Relaxed point defects in Cu2InGaTe2Se2 (C2)

Each is one defect in a periodic cell, named by the atoms that it adds and removes. Nearby atoms may have rearranged, and its site needn't be the most stable one. Unless it was free, the lattice is the bulk crystal's, which may come from another functional.

Se in place of one In atom (Cu12Ga6In5Se13Te12, atomic moments summing to 0.7 μB), loosely relaxed in r2SCAN+rVV10:
48
Lattice="4.1806 -5.8718 8.353 4.1806 5.8718 8.353 -8.3229 0 8.346" pbc="T T T"
In 0.021 0.017 4.183
Ga 2.179 -2.738 6.214
Cu 2.148 3.22 6.18
Se 0.06 -1.445 6.364
Te 1.975 1.719 8.232
In -4.142 0.042 8.323
Cu 0.102 -0.025 8.316
Te 2.256 -4.236 8.375
Te -1.853 1.623 8.396
Se 4.208 0.419 8.833
Se 0.054 -1.429 10.296
Se 4.19 4.459 10.319
Ga -2.033 -2.746 10.398
Ga 2.09 3.148 10.436
Cu -2.091 3.189 10.4
Cu 2.093 -2.769 10.45
Se -4.092 -1.401 10.519
Se 0.003 4.458 10.59
Se 4.155 -1.576 10.768
Te -2.221 1.637 12.428
Te 6.088 1.635 12.433
Te 1.936 -4.263 12.494
Cu -4.124 -0.095 12.52
In 0.026 0.013 12.512
Cu -0.008 5.845 12.542
Te -1.904 -4.206 12.561
Cu 4.209 -0.086 12.605
Te -6.03 1.596 12.568
Te 2.29 1.613 12.556
Se -4.153 -1.416 14.448
Ga -2.053 3.168 14.525
Se 0.06 4.445 14.486
Ga 2.112 -2.76 14.617
Cu -2.126 -2.639 14.574
Se 4.206 -1.455 14.565
Cu 2.15 3.172 14.58
Se 0.032 -1.424 14.725
Se -4.109 4.508 14.693
Te -2.203 -4.207 16.624
Te 1.929 1.63 16.616
Cu -0.047 -0.005 16.681
In 4.193 0.021 16.738
Te -1.869 1.774 16.726
Cu -4.127 5.855 16.701
Se 0.007 -1.425 18.643
Ga -2.087 -2.768 18.81
Cu -2.004 3.237 18.795
In 0.026 0.051 20.816

Se in place of one In atom (Cu12Ga6In5Se13Te12, charge +1), relaxed in HSE06:
48
Lattice="4.1806 -5.8718 8.353 4.1806 5.8718 8.353 -8.3229 0 8.346" pbc="T T T"
In 0.004 0.046 4.18
Ga 2.121 -2.723 6.262
Se 0.051 -1.414 6.344
Cu 2.161 3.162 6.287
In -4.137 0.084 8.314
Te 2.054 1.578 8.291
Te 2.254 -4.182 8.412
Cu 0.074 -0.049 8.356
Te -1.848 1.64 8.411
Se 4.174 4.48 10.336
Ga -2.059 -2.759 10.414
Se -4.14 -1.451 10.433
Se -0.001 -1.428 10.358
Cu -2.073 3.209 10.431
Cu 2.148 -2.649 10.485
Ga 2.155 3.116 10.476
Se 0.079 4.425 10.531
Se 4.208 -1.375 10.7
Cu -4.18 -0.029 12.368
Te 1.952 -4.225 12.497
In 0.025 0.028 12.534
Te -2.21 1.635 12.46
Te 6.14 1.66 12.502
Cu 0.019 5.816 12.513
Te -1.903 -4.22 12.557
Te -6.087 1.648 12.553
Te 2.278 1.616 12.587
Cu 4.242 -0.047 12.676
Se -4.167 -1.358 14.356
Se -0.001 4.44 14.53
Ga 2.13 -2.761 14.633
Cu -2.119 -2.625 14.567
Se 4.22 -1.474 14.612
Ga -2.084 3.148 14.557
Cu 2.113 3.199 14.605
Se 0.072 -1.422 14.71
Se -4.104 4.497 14.709
Te -2.189 -4.168 16.644
Te 1.939 1.635 16.638
Cu -4.131 -5.856 16.699
Se -4.091 0.018 16.682
Cu -0.015 -0.022 16.693
In 4.207 0.052 16.736
Te -1.968 1.627 16.743
Se 0.003 -1.411 18.697
Ga -2.081 -2.715 18.802
Cu -2.08 3.185 18.783
In 0.043 0.051 20.857

Se in place of one In atom (Cu12Ga6In5Se13Te12, atomic moments summing to 0.7 μB), relaxed in HSE06:
48
Lattice="4.1806 -5.8718 8.353 4.1806 5.8718 8.353 -8.3229 0 8.346" pbc="T T T"
In 0.022 0.038 4.192
Ga 2.163 -2.742 6.221
Cu 2.139 3.221 6.187
Se 0.072 -1.439 6.344
Cu 0.104 -0.029 8.325
In -4.132 0.056 8.329
Te 2.021 1.712 8.258
Te 2.24 -4.235 8.365
Te -1.856 1.63 8.39
Se 4.213 0.372 8.686
Se 0.03 -1.43 10.329
Se 4.161 4.477 10.35
Cu 2.105 -2.752 10.447
Ga -2.039 -2.748 10.407
Cu -2.092 3.196 10.408
Se -4.081 -1.405 10.492
Ga 2.101 3.149 10.456
Se 0.034 4.456 10.554
Se 4.194 -1.552 10.721
Te -2.208 1.628 12.444
Te 1.951 -4.257 12.511
Te -1.909 -4.214 12.547
Cu -4.128 -0.105 12.521
In 0.035 0.028 12.509
Te 2.284 1.611 12.548
Te 6.1 1.635 12.454
Cu 0.006 5.833 12.54
Cu 4.219 -0.095 12.603
Te -6.036 1.585 12.571
Se -4.161 -1.428 14.47
Ga -2.065 3.161 14.521
Se 0.023 4.445 14.522
Ga 2.114 -2.761 14.62
Cu -2.111 -2.648 14.581
Se 4.184 -1.454 14.595
Cu 2.134 3.178 14.586
Se 0.059 -1.419 14.693
Se -4.094 4.511 14.657
Te -2.182 -4.213 16.646
Te 1.929 1.637 16.638
Cu -0.049 -0.013 16.679
In 4.185 0.041 16.733
Te -1.918 1.758 16.725
Cu -4.13 5.853 16.693
Se -0.021 -1.426 18.67
Ga -2.086 -2.78 18.822
Cu -2.025 3.243 18.807
In 0.028 0.069 20.81

Se in place of one In atom (Cu12Ga6In5Se13Te12, charge -1), relaxed in HSE06:
48
Lattice="4.1806 -5.8718 8.353 4.1806 5.8718 8.353 -8.3229 0 8.346" pbc="T T T"
In 0.005 0.011 4.174
Ga 2.228 -2.733 6.133
Cu 2.151 3.164 6.171
Se 0.068 -1.485 6.304
Te 2.069 1.64 8.25
Te 2.237 -4.245 8.302
Cu 0.108 -0.064 8.281
In -4.158 0.039 8.305
Te -1.866 1.595 8.357
Se 4.257 0.526 9.087
Se 0.013 -1.453 10.303
Se 4.142 4.447 10.331
Ga -2.054 -2.772 10.381
Cu 2.072 -2.798 10.4
Ga 2.073 3.105 10.399
Cu -2.112 3.175 10.371
Se -4.06 -1.388 10.481
Se 0.016 4.437 10.544
Se 4.139 -1.606 10.778
Te -2.23 1.617 12.417
Te 6.069 1.6 12.411
Te 1.937 -4.276 12.49
Te -1.931 -4.236 12.522
Cu -4.128 -0.144 12.53
In 0.007 0.01 12.485
Te -6.041 1.551 12.53
Te 2.268 1.581 12.518
Cu -0.011 5.824 12.513
Cu 4.205 -0.134 12.661
Cu -2.186 -2.634 14.538
Se -4.212 -1.352 14.549
Ga -2.071 3.137 14.502
Se 0.014 4.439 14.49
Ga 2.088 -2.777 14.601
Se 4.185 -1.508 14.622
Cu 2.111 3.155 14.554
Se -4.106 4.49 14.628
Se 0.025 -1.441 14.667
Te -2.2 -4.22 16.602
Te 1.937 1.606 16.613
Cu -0.072 -0.023 16.651
In 4.195 0.024 16.732
Te -1.887 1.804 16.704
Cu -4.143 5.831 16.677
Se -0.053 -1.451 18.637
Ga -2.137 -2.799 18.795
Cu -2.004 3.273 18.804
In 0.004 0.049 20.779

Te in place of one Cu atom (Cu11Ga6In6Se12Te13, charge +3), loosely relaxed in r2SCAN+rVV10:
48
Lattice="4.1806 -5.8718 8.353 4.1806 5.8718 8.353 -8.3229 0 8.346" pbc="T T T"
In 0.066 -0.03 4.088
Ga 2.081 -2.749 6.242
Se 0.004 -1.411 6.339
Cu 2.086 3.16 6.291
Cu -0.015 -0.067 8.309
In -4.158 -0.03 8.308
Te 1.936 1.56 8.282
Cu 4.168 5.846 8.328
Te 2.284 -4.184 8.411
Te -1.915 1.617 8.45
Se -0.441 -1.288 10.348
Se 4.161 4.428 10.257
Ga -2.334 -2.878 10.42
Ga 2.103 3.08 10.401
Se -4.287 -1.43 10.545
Se 4.754 -1.243 10.452
Cu -1.977 3.17 10.478
Se 0.07 4.434 10.489
Te 2.152 -2.006 10.986
Cu -0.072 5.77 12.439
Cu -4.17 -0.062 12.497
Cu 4.091 -0.114 12.489
Te 6.057 1.62 12.478
Te -2.295 1.676 12.497
Te -1.961 -4.271 12.567
Te 1.88 -4.294 12.635
In -0.058 0.098 12.628
Te -6.068 1.631 12.6
Te 2.25 1.649 12.575
Se -4.115 -1.487 14.411
Se 0.051 4.454 14.432
Se 4.207 -1.448 14.493
Cu -2.041 -2.716 14.581
Ga -2.072 3.155 14.616
Cu 2.111 3.204 14.596
Ga 2.096 -2.689 14.757
Se -0.008 -1.434 14.759
Se -4.176 4.443 14.752
In -4.074 0.051 16.511
Te -2.187 -4.257 16.595
Te 1.947 1.62 16.578
Cu 0.031 -0.045 16.689
In 4.243 0.058 16.671
Te -1.857 1.665 16.738
Ga -1.752 -2.885 18.743
Se 0.191 -1.413 18.653
Cu -2.141 3.155 18.777
In -0.025 -0.028 20.887

Te in place of one Cu atom (Cu11Ga6In6Se12Te13, charge +1), loosely relaxed in r2SCAN+rVV10:
48
Lattice="4.1806 -5.8718 8.353 4.1806 5.8718 8.353 -8.3229 0 8.346" pbc="T T T"
In -0.021 0.016 4.17
Ga 2.089 -2.627 6.253
Cu 2.044 3.183 6.308
Se -0.006 -1.402 6.396
Te 2.237 -4.375 8.222
In -4.248 0.021 8.331
Te 1.823 1.619 8.311
Cu -0.093 -0.096 8.411
Te -1.978 1.602 8.426
Se -0.214 -1.518 10.31
Se 4.133 4.473 10.304
Ga -2.297 -2.673 10.439
Ga 2.1 3.11 10.43
Se 4.883 -0.903 10.515
Cu -1.974 3.127 10.453
Se 0.032 4.442 10.538
Te 2.981 -2.853 10.583
Se -4.346 -1.367 10.563
In -0.046 -0.034 12.43
Cu -4.242 0.021 12.515
Te -2.258 1.619 12.467
Te 6.077 1.678 12.548
Te -2.043 -4.169 12.571
Cu 4.137 0.001 12.643
Te 2.191 1.619 12.559
Te -6.14 1.701 12.583
Te 1.756 -4.409 12.672
Se -4.138 -1.376 14.474
Se 4.13 -1.434 14.535
Se 0.006 4.477 14.462
Cu -2.065 -2.65 14.614
Ga -2.03 3.115 14.574
Cu 2.09 3.205 14.558
Ga 2.025 -2.712 14.704
Se -0.013 -1.373 14.718
Se -4.138 4.393 14.684
In -4.161 0.205 16.535
Te -2.267 -4.181 16.63
Te 1.857 1.725 16.623
Cu -4.111 5.765 16.619
Cu 0.01 -0.018 16.69
In 4.014 0.042 16.743
Te -1.885 1.697 16.739
Se 0.24 -1.396 18.642
Ga -1.797 -2.733 18.75
Cu -2.179 3.162 18.807
Cu 3.903 -0.093 20.839
In -0.016 -0.001 20.861

Te in place of one Cu atom (Cu11Ga6In6Se12Te13, charge -1), loosely relaxed in r2SCAN+rVV10:
48
Lattice="4.1806 -5.8718 8.353 4.1806 5.8718 8.353 -8.3229 0 8.346" pbc="T T T"
In -0.094 0.059 4.155
Ga 2.111 -2.624 6.264
Cu 2.089 3.184 6.275
Se -0.023 -1.383 6.369
Te 2.07 -4.336 8.245
In 3.989 -0.066 8.246
In -4.318 0.059 8.254
Te 1.818 1.659 8.292
Cu -0.092 -0.09 8.416
Te -2.006 1.582 8.375
Te 3.242 -2.144 9.927
Se -0.168 -1.542 10.305
Se 4.142 4.464 10.301
Ga -2.256 -2.714 10.436
Se -4.316 -1.401 10.444
Cu -1.869 3.09 10.415
Ga 2.121 3.085 10.434
Se 0.086 4.446 10.607
Se 5.263 -0.801 10.916
Te 1.837 -4.251 12.419
Cu -4.198 -0.014 12.375
Te -2.221 1.587 12.432
In -0.012 -0.09 12.459
Te 6.141 1.806 12.526
Te -1.981 -4.215 12.583
Te -6.107 1.619 12.611
Te 2.228 1.579 12.577
Cu -0.068 5.839 12.571
Cu 4.261 0.112 12.904
Se -4.133 -1.376 14.337
Se -0.036 4.404 14.474
Ga 2.02 -2.84 14.574
Cu -2.116 -2.697 14.636
Se 4.116 -1.511 14.583
Ga -2.092 3.051 14.596
Cu 2.086 3.182 14.576
Se -0.009 -1.451 14.729
Se -4.148 4.442 14.7
Te 1.818 1.676 16.631
Te -2.339 -4.151 16.718
Cu -0.038 -0.069 16.7
In 3.977 -0.044 16.743
Cu 8.253 -0.033 16.662
Te -2.032 1.541 16.714
Se 0.355 -1.425 18.665
Cu -2.161 3.147 18.696
Ga -1.714 -2.74 18.858
In -0.016 0.028 20.851

Te in place of one Cu atom (Cu11Ga6In6Se12Te13, atomic moments summing to 0.7 μB), loosely relaxed in r2SCAN+rVV10:
48
Lattice="4.1806 -5.8718 8.353 4.1806 5.8718 8.353 -8.3229 0 8.346" pbc="T T T"
In -0.046 0.011 4.158
Ga 2.067 -2.754 6.338
Cu 2.085 3.154 6.293
Se 0 -1.419 6.369
In -4.249 0.022 8.314
Te 1.833 1.584 8.296
Cu -0.1 -0.128 8.395
Te 2.195 -4.182 8.504
Te -1.97 1.581 8.492
Se -0.198 -1.557 10.292
Se 5.099 -0.748 10.311
Se 4.14 4.452 10.29
Ga -2.289 -2.706 10.382
Ga 2.11 3.093 10.42
Se -4.342 -1.396 10.526
Cu -1.949 3.124 10.503
Se 0.055 4.437 10.508
Te 3.1 -2.305 11.19
In -0.023 -0.079 12.424
Te -2.056 -4.2 12.525
Cu -4.246 0.019 12.466
Te -2.237 1.602 12.5
Te -6.141 1.7 12.54
Cu 4.08 -0.201 12.553
Te 2.2 1.604 12.552
Te 6.013 1.632 12.582
Te 1.754 -4.409 12.698
Se -4.169 -1.447 14.384
Se 0.018 4.488 14.439
Cu -2.074 -2.687 14.582
Se 4.159 -1.476 14.596
Ga -2.031 3.164 14.569
Cu 2.092 3.197 14.55
Ga 2.041 -2.781 14.742
Se -0.004 -1.421 14.716
Se -4.154 4.442 14.708
In -4.153 0.203 16.358
Te -2.293 -4.212 16.607
Te 1.881 1.668 16.588
Cu 0.009 -0.036 16.677
Cu 8.243 -0.023 16.66
In 4.151 0.09 16.715
Te -1.874 1.718 16.7
Se 0.265 -1.418 18.636
Ga -1.806 -2.737 18.697
Cu -2.178 3.121 18.83
Cu 3.922 -0.102 20.802
In -0.058 -0.006 20.844

Te in place of one Cu atom (Cu11Ga6In6Se12Te13, charge +2, atomic moments summing to 0.7 μB), relaxed in r2SCAN+rVV10:
48
Lattice="4.1806 -5.8718 8.353 4.1806 5.8718 8.353 -8.3229 0 8.346" pbc="T T T"
In 0.069 -0.033 4.084
Ga 2.09 -2.762 6.255
Se 0.016 -1.404 6.333
Cu 2.095 3.146 6.294
Cu -0.019 -0.063 8.308
In -4.166 -0.023 8.309
Te 1.938 1.553 8.295
Cu 4.152 5.841 8.314
Te 2.262 -4.211 8.402
Te -1.924 1.611 8.444
Se -0.449 -1.29 10.338
Se 4.157 4.429 10.253
Ga -2.331 -2.88 10.414
Ga 2.108 3.084 10.404
Se -4.284 -1.432 10.535
Se 4.78 -1.209 10.478
Cu -1.974 3.158 10.475
Se 0.069 4.435 10.484
Te 2.155 -1.964 11.017
Cu -0.079 5.777 12.432
Cu -4.17 -0.065 12.494
Cu 4.104 -0.101 12.529
Te 6.067 1.635 12.482
Te -2.279 1.66 12.492
Te -1.969 -4.266 12.567
Te 1.884 -4.284 12.615
In -0.037 0.083 12.624
Te -6.067 1.628 12.594
Te 2.255 1.661 12.578
Se -4.123 -1.48 14.422
Se 0.052 4.466 14.429
Se 4.201 -1.468 14.506
Cu -2.053 -2.719 14.592
Ga -2.058 3.153 14.596
Cu 2.121 3.215 14.592
Se -4.161 4.432 14.736
Ga 2.087 -2.697 14.75
Se -0.01 -1.437 14.761
In -4.072 0.048 16.524
Te -2.205 -4.263 16.603
Te 1.936 1.62 16.573
Cu 0.027 -0.046 16.697
In 4.224 0.052 16.664
Te -1.858 1.669 16.725
Ga -1.76 -2.88 18.743
Se 0.192 -1.423 18.657
Cu -2.143 3.15 18.772
In -0.027 -0.026 20.883

Te in place of one Cu atom (Cu11Ga6In6Se12Te13, charge +1), relaxed in HSE06:
48
Lattice="4.1806 -5.8718 8.353 4.1806 5.8718 8.353 -8.3229 0 8.346" pbc="T T T"
In -0.008 0.027 4.169
Ga 2.084 -2.63 6.215
Cu 2.058 3.189 6.301
Se 0.013 -1.392 6.362
Te 2.221 -4.368 8.195
In -4.243 0.039 8.329
Te 1.838 1.627 8.321
Cu -0.078 -0.103 8.409
Te -1.978 1.602 8.405
Se -0.198 -1.519 10.339
Se 4.109 4.472 10.341
Ga -2.279 -2.674 10.442
Ga 2.096 3.104 10.435
Se -4.316 -1.367 10.525
Se 4.838 -0.934 10.49
Cu -1.99 3.134 10.456
Se 0.044 4.445 10.517
Te 2.979 -2.934 10.556
In -0.056 -0.017 12.431
Cu -4.236 0.013 12.506
Te -2.252 1.627 12.487
Te 2.177 1.611 12.548
Te 6.093 1.647 12.542
Te -2.04 -4.16 12.559
Cu 4.131 -0.008 12.648
Te -6.15 1.704 12.565
Te 1.794 -4.41 12.702
Se -4.162 -1.378 14.499
Se -0.011 4.486 14.491
Cu -2.065 -2.654 14.624
Se 4.118 -1.432 14.568
Ga -2.035 3.125 14.578
Cu 2.087 3.205 14.558
Ga 2.028 -2.699 14.711
Se 0.007 -1.371 14.686
Se -4.118 4.416 14.662
In -4.162 0.22 16.535
Te 1.865 1.727 16.639
Cu -4.12 5.762 16.635
Te -2.256 -4.187 16.656
Cu 0.01 -0.028 16.689
Te -1.884 1.699 16.732
In 3.994 0.042 16.75
Ga -1.813 -2.734 18.748
Se 0.2 -1.394 18.679
Cu -2.174 3.169 18.808
Cu 3.905 -0.094 20.839
In -0.008 0.019 20.868

Te in place of one Cu atom (Cu11Ga6In6Se12Te13, atomic moments summing to 0.7 μB), relaxed in HSE06:
48
Lattice="4.1806 -5.8718 8.353 4.1806 5.8718 8.353 -8.3229 0 8.346" pbc="T T T"
In -0.052 0.033 4.158
Ga 2.063 -2.775 6.322
Se 0.027 -1.417 6.336
Cu 2.087 3.164 6.284
In -4.241 0.033 8.316
Te 1.844 1.6 8.309
Cu -0.081 -0.138 8.389
Te 2.196 -4.155 8.513
Te -1.975 1.576 8.482
Se -0.176 -1.562 10.32
Se 5.069 -0.766 10.298
Se 4.117 4.463 10.322
Ga -2.268 -2.705 10.385
Ga 2.107 3.098 10.425
Se -4.321 -1.407 10.494
Cu -1.958 3.13 10.512
Se 0.067 4.446 10.48
Te 3.123 -2.361 11.17
In -0.02 -0.067 12.425
Te -2.061 -4.192 12.514
Cu -4.246 0.01 12.454
Te -2.226 1.599 12.517
Te 2.19 1.602 12.538
Te -6.161 1.702 12.519
Cu 4.059 -0.22 12.556
Te 6.019 1.598 12.575
Te 1.762 -4.407 12.723
Se -4.196 -1.453 14.404
Se -0.003 4.495 14.468
Cu -2.071 -2.682 14.587
Se 4.127 -1.481 14.608
Ga -2.034 3.163 14.574
Cu 2.091 3.2 14.552
Ga 2.037 -2.785 14.748
Se 0.021 -1.417 14.687
Se -4.13 4.453 14.679
In -4.158 0.211 16.356
Te -2.27 -4.213 16.628
Te 1.897 1.671 16.604
Cu 0.009 -0.041 16.677
Cu 8.25 -0.018 16.66
In 4.151 0.106 16.713
Te -1.893 1.706 16.694
Ga -1.809 -2.735 18.696
Se 0.235 -1.415 18.671
Cu -2.187 3.12 18.831
Cu 3.913 -0.105 20.8
In -0.052 0.013 20.848

Te in place of one Cu atom (Cu11Ga6In6Se12Te13, charge -1), relaxed in HSE06:
48
Lattice="4.1806 -5.8718 8.353 4.1806 5.8718 8.353 -8.3229 0 8.346" pbc="T T T"
In -0.094 0.073 4.153
Ga 2.103 -2.668 6.253
Se 0.008 -1.389 6.332
Cu 2.088 3.204 6.268
In 3.949 -0.062 8.23
Te 2.067 -4.316 8.26
In -4.317 0.073 8.262
Te 1.819 1.681 8.294
Cu -0.075 -0.101 8.406
Te -2.011 1.573 8.36
Te 3.26 -2.127 9.936
Se -0.147 -1.551 10.33
Se 4.125 4.464 10.332
Ga -2.237 -2.709 10.435
Se -4.294 -1.41 10.417
Cu -1.867 3.087 10.42
Ga 2.113 3.094 10.43
Se 0.094 4.461 10.576
Se 5.264 -0.8 10.904
Te 1.863 -4.222 12.395
Cu -4.205 -0.035 12.376
In -0.016 -0.078 12.455
Te -2.216 1.581 12.451
Te 6.155 1.763 12.51
Te -1.975 -4.207 12.564
Te -6.116 1.609 12.61
Te 2.201 1.587 12.555
Cu -0.046 5.841 12.571
Cu 4.239 0.104 12.916
Se -4.171 -1.399 14.358
Se -0.071 4.404 14.505
Ga 2.017 -2.851 14.568
Cu -2.109 -2.69 14.634
Se 4.081 -1.514 14.62
Ga -2.105 3.035 14.606
Cu 2.081 3.186 14.579
Se 0.02 -1.443 14.694
Se -4.123 4.454 14.678
Te -2.331 -4.137 16.745
Cu -0.033 -0.081 16.704
In 3.997 -0.011 16.737
Cu 8.257 -0.03 16.669
Te -2.061 1.51 16.71
Te 1.829 1.674 16.65
Se 0.327 -1.433 18.704
Cu -2.159 3.14 18.685
Ga -1.723 -2.743 18.874
In 0.005 0.042 20.855

Te in place of one Cu atom (Cu11Ga6In6Se12Te13, charge +3), loosely relaxed in HSE06:
48
Lattice="4.1806 -5.8718 8.353 4.1806 5.8718 8.353 -8.3229 0 8.346" pbc="T T T"
In 0.097 0.004 4.091
Ga 2.092 -2.624 6.159
Se 0.004 -1.395 6.301
Cu 2.099 3.185 6.325
Te 2.26 -4.219 8.33
Cu -0.011 -0.078 8.327
In -4.161 -0.012 8.297
Te 1.935 1.562 8.309
Cu -8.291 -0.039 8.399
Te -1.932 1.612 8.366
Se 4.132 4.408 10.334
Ga -2.357 -2.865 10.45
Se -0.435 -1.335 10.365
Ga 2.113 3.035 10.43
Cu -2.006 3.152 10.442
Te 2.12 -2.351 10.535
Se -4.255 -1.39 10.524
Se 4.669 -1.314 10.461
Se 0.086 4.397 10.517
Cu -0.059 5.788 12.443
Cu 4.171 -0.116 12.493
Cu -4.187 -0.041 12.513
Te 2.245 1.548 12.548
Te 6.104 1.6 12.517
Te -2.294 1.683 12.505
Te -1.952 -4.254 12.573
Te 1.918 -4.246 12.593
In -0.08 0.11 12.612
Te -6.078 1.666 12.613
Se -4.122 -1.439 14.478
Cu 2.104 3.161 14.532
Se 0.039 4.459 14.458
Cu -2.053 -2.724 14.609
Se 4.198 -1.402 14.555
Ga -2.052 3.159 14.628
Ga 2.102 -2.61 14.735
Se 0.004 -1.411 14.723
Se -4.137 4.466 14.76
Te -2.174 -4.25 16.637
In -4.066 0.118 16.559
Te 1.934 1.664 16.603
Cu 0.027 -0.035 16.694
In 4.092 0.011 16.769
Te -1.853 1.685 16.762
Se 0.155 -1.394 18.693
Ga -1.745 -2.87 18.757
Cu -2.112 3.164 18.826
In 0.027 -0.013 20.912

Te in place of one Cu atom (Cu11Ga6In6Se12Te13, charge +2, atomic moments summing to 0.7 μB), loosely relaxed in HSE06:
48
Lattice="4.1806 -5.8718 8.353 4.1806 5.8718 8.353 -8.3229 0 8.346" pbc="T T T"
In 0.086 -0.029 4.085
Ga 2.082 -2.74 6.231
Se 0.025 -1.406 6.306
Cu 2.092 3.155 6.306
Cu -0.012 -0.082 8.32
In -4.165 -0.016 8.304
Te 1.946 1.552 8.31
Cu 4.163 5.834 8.336
Te 2.237 -4.231 8.361
Te -1.932 1.603 8.415
Se 4.13 4.419 10.294
Ga -2.322 -2.88 10.432
Se -0.422 -1.308 10.397
Ga 2.104 3.063 10.415
Se -4.247 -1.423 10.508
Se 4.748 -1.239 10.461
Cu -1.992 3.165 10.464
Se 0.086 4.426 10.467
Te 2.168 -2.078 10.909
Cu -0.067 5.779 12.418
Cu -4.184 -0.069 12.498
Cu 4.126 -0.104 12.53
Te 6.084 1.627 12.495
Te -2.293 1.672 12.505
Te -1.961 -4.266 12.565
Te 1.935 -4.265 12.607
In -0.064 0.125 12.637
Te -6.083 1.64 12.589
Te 2.243 1.618 12.561
Se 0.025 4.472 14.447
Se -4.15 -1.472 14.46
Se 4.179 -1.448 14.537
Cu -2.059 -2.716 14.598
Ga -2.06 3.163 14.603
Cu 2.106 3.21 14.577
Ga 2.1 -2.683 14.745
Se 0.019 -1.432 14.723
Se -4.145 4.445 14.721
In -4.066 0.084 16.522
Te -2.193 -4.264 16.622
Te 1.945 1.643 16.593
Cu 0.03 -0.045 16.692
In 4.182 0.052 16.688
Te -1.863 1.675 16.717
Ga -1.758 -2.883 18.742
Se 0.156 -1.411 18.684
Cu -2.128 3.155 18.779
In -0.011 -0.006 20.888

One interstitial Ga atom (Cu12Ga7In6Se12Te12, charge +3), relaxed in r2SCAN+rVV10:
49
Lattice="4.1806 -5.8718 8.353 4.1806 5.8718 8.353 -8.3229 0 8.346" pbc="T T T"
In 0.045 0.053 4.137
Ga 2.074 -2.751 6.258
Se -0.018 -1.414 6.329
Cu 2.089 3.168 6.279
Cu -0.017 -0.023 8.282
Te 1.949 1.616 8.3
Cu 4.133 -5.86 8.395
Te 2.246 -4.185 8.429
In 4.149 -0.057 8.377
In -4.144 0.091 8.457
Te -1.887 1.669 8.483
Se 0.017 -1.514 10.17
Se 4.186 4.462 10.306
Ga 2.11 3.144 10.416
Ga -2.106 -2.728 10.549
Cu 2.132 -2.676 10.475
Cu -2.066 3.231 10.512
Se -4.118 -1.355 10.646
Se 4.211 -1.43 10.601
Se 0.057 4.453 10.594
In 0.043 -0.169 12.328
Te 1.965 -4.219 12.491
Te 6.069 1.677 12.458
Cu 0.065 5.838 12.54
Te -1.88 -4.259 12.632
Cu 4.218 -0.068 12.565
Cu -4.056 0.028 12.618
Te 2.265 1.563 12.553
Te -6.003 1.661 12.593
Te -2.136 1.703 12.58
Se 4.202 -1.456 14.502
Se -4.149 -1.434 14.512
Cu -2.086 -2.701 14.642
Cu 2.119 3.128 14.631
Se -0.084 4.52 14.566
Ga 2.142 -2.793 14.654
Se 0.024 -1.467 14.659
Ga 0.105 1.694 14.668
Ga -2.304 3.319 14.702
Se -4.306 4.612 14.709
Cu 0.001 0.052 16.557
Te -2.234 -4.232 16.667
In 4.323 -0.076 16.7
Te 2.077 1.612 16.765
Te -1.989 1.746 16.817
Se 0.037 -1.369 18.585
Ga -2.026 -2.74 18.79
Cu -2.016 3.29 18.85
In 0.003 0.094 20.782

One interstitial Ga atom (Cu12Ga7In6Se12Te12, charge -1), loosely relaxed in r2SCAN+rVV10:
49
Lattice="4.1806 -5.8718 8.353 4.1806 5.8718 8.353 -8.3229 0 8.346" pbc="T T T"
In 0.048 0.052 4.21
Cu 1.671 2.911 6.189
Ga 2.22 -2.741 6.303
Se 0.139 -1.413 6.373
Cu 0 -0.054 8.326
In -4.05 -0.046 8.314
Te 1.983 1.503 8.3
Te -1.885 1.657 8.419
Cu 4.146 -5.648 8.484
Te 2.277 -3.854 8.644
Se 0.02 -1.314 10.347
Ga 2.192 3.148 10.34
Ga -1.967 -2.749 10.372
Se 4.27 4.501 10.372
Se -4.049 -1.412 10.55
Cu -1.969 3.173 10.472
Se 0.11 4.444 10.501
Se 4.354 -1.361 10.572
Cu 2.149 -2.416 10.689
Te -1.847 -4.244 12.438
Te 1.946 -4.234 12.463
Cu -4.006 0.005 12.502
Cu 4.258 -0.01 12.541
In 0.037 0.105 12.532
Te -5.984 1.631 12.503
Te 2.335 1.644 12.491
Te 6.208 1.661 12.525
Cu 0.063 5.79 12.499
Te -2.143 1.752 12.585
Se 3.911 -1.476 14.425
Cu -2.065 -2.734 14.473
Se -4.056 -1.39 14.456
Se 0.296 4.413 14.472
Ga 1.917 -2.784 14.616
Cu 2.322 3.118 14.561
Se -0.066 -1.388 14.695
Ga -3.486 4.782 14.74
Ga -1.794 3.125 14.831
Se 6.795 -1.018 15.523
Te -2.133 -4.277 16.526
In 4.451 0.016 16.634
Te 2.124 1.603 16.59
In -4.013 0.026 16.67
Cu 0.19 -0.044 16.66
Te -1.733 1.581 16.921
Se 0.132 -1.48 18.566
Ga -1.957 -2.76 18.704
Cu -1.987 3.23 18.873
In 0.089 -0.076 20.822
